Relaxed structures: SrGeO3/Na0.5Ag0.5TaO3 on SrGeO3(001)

Each layer is strained to the substrate's lattice, and an alloy is one ordered cell. In a superlattice, the layers' middles were held while the interfaces relaxed.

Bulk Na0.5Ag0.5TaO3, strained in its (001) plane, started from a⁻a⁻c⁺ tilts (Na0.5Ag0.5TaO3), relaxed in r2SCAN:
{"group": "Cmcm", "cell": {"a": 7.606, "b": 7.606, "c": 7.947}, "sites": [["Ag", "4c", 0, 0.49, 0.75], ["Na", "4c", 0, 0.0048, 0.25], ["O", "8e", 0.1909, 0, 0], ["O", "8f", 0, 0.2999, 0.036], ["O", "8g", 0.2164, 0.2554, 0.75], ["Ta", "8d", 0.25, 0.25, 0]]}

Bulk Na0.5Ag0.5TaO3, strained in its (001) plane, started from a⁻a⁻c⁻ tilts (Na0.5Ag0.5TaO3), relaxed in r2SCAN:
{"group": "P2/c", "cell": {"a": 5.378, "b": 5.378, "c": 7.974, "beta": 90.58}, "sites": [["Ag", "2e", 0, 0.0046, 0.75], ["Na", "2f", 0.5, 0.492, 0.75], ["O", "2e", 0, 0.4689, 0.75], ["O", "2f", 0.5, 0.0331, 0.75], ["O", "4g", 0.1941, 0.1943, 0.4832], ["O", "4g", 0.3115, 0.3114, 0.0145], ["Ta", "2c", 0, 0.5, 0], ["Ta", "2d", 0.5, 0, 0]]}

A superlattice of the two layers (6 Ag, 13 Ge, 5 Na, 72 O, 13 Sr and 11 Ta atoms), relaxed in r2SCAN:
120
Lattice="5.378 0 0 0 5.378 0 0 0 46.5722" pbc="T T T"
O 3.9 1.283 0.015
Ta 0.002 0.006 0.121
Ge 2.673 2.676 0.09
O 4.067 3.922 0.142
Ag 0.03 2.673 1.915
O 0.137 0.16 2.029
O 2.518 2.577 1.972
Na 2.698 5.355 1.966
O 4.33 3.741 3.71
Ta 2.69 2.689 3.926
O 3.717 1.013 3.976
O 1.67 4.352 3.996
Ta 5.373 5.368 4.034
O 1.075 1.607 4.227
Na 2.665 0.029 5.966
Ag 5.313 2.715 5.953
O 2.891 2.824 5.957
O 5.217 5.159 5.978
O 1.076 1.613 7.661
Ta 0 0 7.947
O 3.716 1.027 7.947
Ta 2.689 2.689 7.947
O 1.662 4.351 7.948
O 4.302 3.765 8.233
O 0.152 0.21 9.934
O 2.48 2.536 9.934
Ag 0.054 2.635 9.934
Na 2.715 5.352 9.934
O 4.302 3.765 11.635
Ta 0 0 11.921
O 3.716 1.027 11.921
Ta 2.689 2.689 11.921
O 1.662 4.351 11.92
O 1.076 1.613 12.206
Na 2.663 0.026 13.908
Ag 5.324 2.743 13.908
O 2.898 2.842 13.908
O 5.226 5.168 13.908
O 1.074 1.615 15.623
O 3.714 1.025 15.889
Ta 2.689 2.692 15.889
O 1.665 4.354 15.888
Ta 5.376 5.377 15.889
O 4.308 3.759 16.173
O 0.139 0.191 17.878
Ag 0.045 2.643 17.89
O 2.497 2.553 17.877
Na 2.71 5.356 17.856
O 4.315 3.752 19.666
O 3.701 1.004 19.837
O 1.685 4.366 19.842
Ta 0.008 0 19.864
Ta 2.688 2.68 19.864
O 1.059 1.63 20.098
O 2.816 2.759 21.844
O 5.303 5.258 21.843
Sr 2.679 0.011 22.008
Ag 5.368 2.698 22.015
O 1.355 1.334 23.685
O 4.02 1.331 23.794
Ge 2.695 2.698 23.77
O 1.356 4.046 23.778
Ge 5.37 5.371 23.77
O 3.997 4.07 23.884
Sr 5.377 2.689 25.646
O 0.06 0.045 25.668
Sr 2.684 0.004 25.691
O 2.629 2.644 25.668
O 4.035 4.032 27.514
Ge 0.001 0.004 27.565
O 1.342 1.347 27.624
O 4.032 1.344 27.554
Ge 2.686 2.687 27.565
O 1.345 4.035 27.582
O 2.728 2.703 29.465
Sr 5.377 2.691 29.46
Sr 2.689 5.377 29.464
O 5.339 5.364 29.465
O 1.344 1.345 31.34
O 1.345 4.034 31.34
Ge 0 0 31.361
O 4.033 1.344 31.383
Ge 2.689 2.689 31.361
O 4.034 4.033 31.383
O 0.031 0 33.263
Sr 2.689 0 33.263
Sr 0 2.689 33.263
O 2.658 2.689 33.263
O 4.033 1.344 35.143
O 4.034 4.033 35.143
Ge 0 0 35.164
O 1.344 1.345 35.186
Ge 2.689 2.689 35.164
O 1.345 4.034 35.186
Sr 2.689 0 37.065
O 5.347 0 37.065
Sr 0.001 2.689 37.065
O 2.72 2.689 37.065
O 1.34 1.349 38.925
O 1.346 4.038 38.945
Ge 0.001 0.005 38.957
O 4.03 1.343 38.982
Ge 2.686 2.688 38.963
O 4.035 4.033 39
O 0.048 0.031 40.854
Sr 2.686 0.004 40.851
O 2.637 2.665 40.862
Sr 5.376 2.692 40.851
Ge 5.37 0 42.741
O 4.045 1.36 42.743
O 4.018 4.053 42.681
O 1.351 1.336 42.827
Ge 2.69 2.698 42.77
O 1.326 4.026 42.771
Sr 2.68 0.007 44.62
Sr 5.369 2.697 44.618
O 5.307 5.329 44.634
O 2.768 2.755 44.654
O 1.306 1.442 46.423
O 1.461 4.084 46.561
